Relaxed surfaces of Pb2ZrTiO6 (P4mm)

Miller indices refer to the conventional cell with roughly a = 5.7 Å, c = 4.4 Å. A slab's termination, or an adsorbate's site, needn't be the most stable one. Unless it was free, the lattice is the bulk crystal's, which may come from another functional.

A (001) slab (36 O, 12 Pb, 6 Ti and 6 Zr atoms), relaxed in r2SCAN with the first 24 atoms held:
60
Lattice="7.985 0 0 0 7.985 0 0 0 27.9723" pbc="T T F"
Pb 1.996 1.996 11.824
Pb 5.989 1.996 11.824
Pb 1.996 5.989 11.824
Pb 5.989 5.989 11.824
O 2.063 0 13.353
O 5.922 0 13.353
O 3.993 1.929 13.353
O 0 2.063 13.353
O 1.929 3.993 13.353
O 6.056 3.993 13.353
O 0 5.922 13.353
O 3.993 6.056 13.353
Zr 0 0 13.72
Zr 3.993 3.993 13.72
Ti 3.993 0 13.764
Ti 0 3.993 13.764
O 3.993 0 15.507
O 0 3.993 15.507
O 0 0 15.693
O 3.993 3.993 15.693
Pb 1.996 1.996 16.148
Pb 5.989 1.996 16.148
Pb 1.996 5.989 16.148
Pb 5.989 5.989 16.148
Pb 1.996 1.996 7.531
Pb 1.996 5.989 7.531
O 1.992 0 8.679
O 2 3.993 8.679
O 3.823 1.944 8.918
O 0.169 2.048 8.918
O 0.169 5.937 8.918
O 3.823 6.041 8.918
O 5.886 0 9.134
O 6.091 3.993 9.134
Ti 4.051 0 9.387
Zr 7.868 0 9.401
Zr 4.11 3.993 9.401
Ti 7.927 3.993 9.387
O 3.904 0 11.111
O 0.089 3.993 11.111
O 0.017 0 11.318
O 3.975 3.993 11.318
O 5.926 0 17.518
O 6.052 3.993 17.518
O 2.087 0 17.716
O 4.047 1.929 17.692
O 7.931 2.063 17.692
O 1.905 3.993 17.716
O 7.931 5.922 17.692
O 4.047 6.056 17.692
Zr 0.017 0 18.075
Ti 4.052 0 18.113
Zr 3.975 3.993 18.075
Ti 7.926 3.993 18.113
O 4.433 0 19.817
O 7.545 3.993 19.817
O 7.409 0 19.922
O 4.569 3.993 19.922
Pb 5.989 1.996 20.319
Pb 5.989 5.989 20.319

A (110) slab (18 O, 6 Pb, 3 Ti and 3 Zr atoms), relaxed in r2SCAN:
30
Lattice="4.3241 0 0 0 7.985 0 0 0 27.1113" pbc="T T F"
O 1.632 0.347 7.472
Pb 4.179 1.68 7.669
Zr 1.811 7.811 9.334
O 1.574 5.828 9.399
O 3.844 0.211 9.455
O 1.444 2.17 9.461
O 3.662 3.889 9.62
Ti 1.935 4.01 9.741
Pb 4.282 1.854 11.363
O 1.558 4.067 11.535
O 1.525 0.004 11.561
Pb 4.294 6.018 11.669
Ti 1.919 0.025 13.556
O 1.588 1.92 13.556
Zr 1.902 3.932 13.556
O 3.864 4.152 13.556
O 1.493 6.075 13.556
O 3.672 7.898 13.556
Pb 4.294 6.018 15.443
O 1.525 0.004 15.55
O 1.558 4.067 15.576
Pb 4.282 1.854 15.748
Ti 1.935 4.01 17.37
O 3.662 3.889 17.491
O 3.844 0.211 17.656
O 1.444 2.17 17.65
O 1.574 5.828 17.712
Zr 1.811 7.811 17.778
Pb 4.179 1.68 19.443
O 1.632 0.347 19.639

A (001) slab (18 O, 6 Pb, 3 Ti and 3 Zr atoms), relaxed in r2SCAN with the first 12 atoms held:
30
Lattice="5.6463 0 0 0 5.6463 0 0 0 27.7856" pbc="T T F"
O 2.823 2.823 11.637
O 0 0 11.824
Pb 2.823 0 12.279
Pb 0 2.823 12.279
O 1.459 1.459 13.808
O 4.187 1.459 13.808
O 1.459 4.187 13.808
O 4.187 4.187 13.808
Zr 0 0 14.175
Ti 2.823 2.823 14.219
O 2.823 2.823 15.962
O 0 0 16.148
O 0.202 5.445 7.627
Pb 2.443 0.032 7.847
Pb 5.614 3.203 7.847
O 1.531 1.418 9.411
O 4.176 1.471 9.427
O 1.544 4.103 9.356
O 4.229 4.116 9.411
Zr 5.56 0.087 9.797
Ti 2.857 2.79 9.935
Pb 2.823 0 16.691
Pb 0 2.823 16.691
O 1.434 1.433 18.136
O 4.213 1.433 18.137
O 1.434 4.212 18.136
O 4.213 4.212 18.136
Zr 0 0 18.299
Ti 2.823 2.823 18.688
O 2.823 2.823 20.305

A (101) slab (24 O, 8 Pb, 4 Ti and 4 Zr atoms), relaxed in r2SCAN with the first 20 atoms held:
40
Lattice="5.6463 0 0 0 7.1118 0 0 0 29.9392" pbc="T T F"
O 2.823 7.099 12.14
Zr 0 3.771 12.438
Pb 0 0.377 12.65
O 1.459 2.39 13.034
O 4.187 2.39 13.034
O 0 4.971 14.005
Ti 2.823 1.556 14.19
Pb 2.823 5.247 14.366
O 1.459 0.224 14.693
O 4.187 0.224 14.693
O 2.823 2.616 15.573
Zr 0 6.4 15.871
Pb 0 3.006 16.083
O 1.459 5.019 16.467
O 4.187 5.019 16.467
O 0 0.488 17.438
Ti 2.823 4.186 17.623
Pb 2.823 0.765 17.799
O 1.459 2.853 18.126
O 4.187 2.853 18.126
Pb 2.612 0.492 7.399
O 0.782 1.598 7.468
O 3.7 2.028 8.533
Zr 5.43 1.189 9.068
Pb 0.015 4.77 9.26
O 1.544 6.802 9.448
O 4.278 6.599 9.517
O 0.136 2.371 10.611
Ti 2.818 6.065 10.73
Pb 2.786 2.528 10.925
O 4.164 4.623 11.153
O 1.438 4.739 11.156
O 2.782 5.342 18.988
Zr 0 1.913 19.383
O 4.084 0.59 19.898
O 1.3 0.442 20.214
Ti 2.813 6.543 20.42
O 5.485 3.25 20.773
Pb 5.462 5.031 21.907
O 3.329 5.635 21.859

A (211) slab (30 O, 10 Pb, 5 Ti and 5 Zr atoms), relaxed in r2SCAN with the first 20 atoms held:
50
Lattice="7.1118 0 0 1.8536 8.8894 0 0 0 26.4615" pbc="T T F"
O 2.141 1.427 11.424
Ti 2.926 6.014 11.541
Pb 6.347 6.151 11.653
O 2.093 4.255 11.861
O 6.575 8.64 11.934
O 1.867 7.083 12.42
Zr 0.712 2.868 12.609
Pb 4.106 3.032 12.743
O 4.259 5.537 12.915
O 6.888 1.032 12.988
O 6.624 4.079 13.604
Ti 7.409 8.666 13.722
Pb 3.718 8.802 13.834
O 6.575 6.907 14.042
O 2.093 2.402 14.115
O 4.496 0.845 14.6
Zr 5.194 5.52 14.79
Pb 1.477 5.683 14.924
O 8.742 8.188 15.095
O 4.259 3.684 15.168
O 1.543 6.792 7.062
Pb 3.581 6.9 8
O 6.5 4.407 8.366
Zr 7.531 6.189 8.46
O 1.871 0.041 8.852
O 6.503 7.664 9.251
O 4.427 1.832 9.428
Ti 5.522 3.352 9.541
Pb 2.241 3.192 9.68
O 1.978 6.039 9.739
Zr 3.314 0.109 10.215
O 4.327 4.438 10.27
Pb 6.848 0.18 10.701
O 6.819 2.857 10.74
O 4.25 7.256 10.956
O 3.872 6.686 15.638
Ti 2.909 2.459 15.985
Pb 6.272 2.154 16.115
O 2.117 0.694 16.158
O 6.368 5.127 16.519
O 1.709 3.51 16.947
Zr 2.8 8.102 17.04
O 4.223 1.972 17.19
Pb 6.249 8.576 17.212
O 1.619 6.372 17.402
O 6.646 0.452 17.652
Ti 7.749 4.905 17.735
O 4.264 7.518 18.348
Pb 4.632 5.347 18.475
O 6.789 4.969 19.19
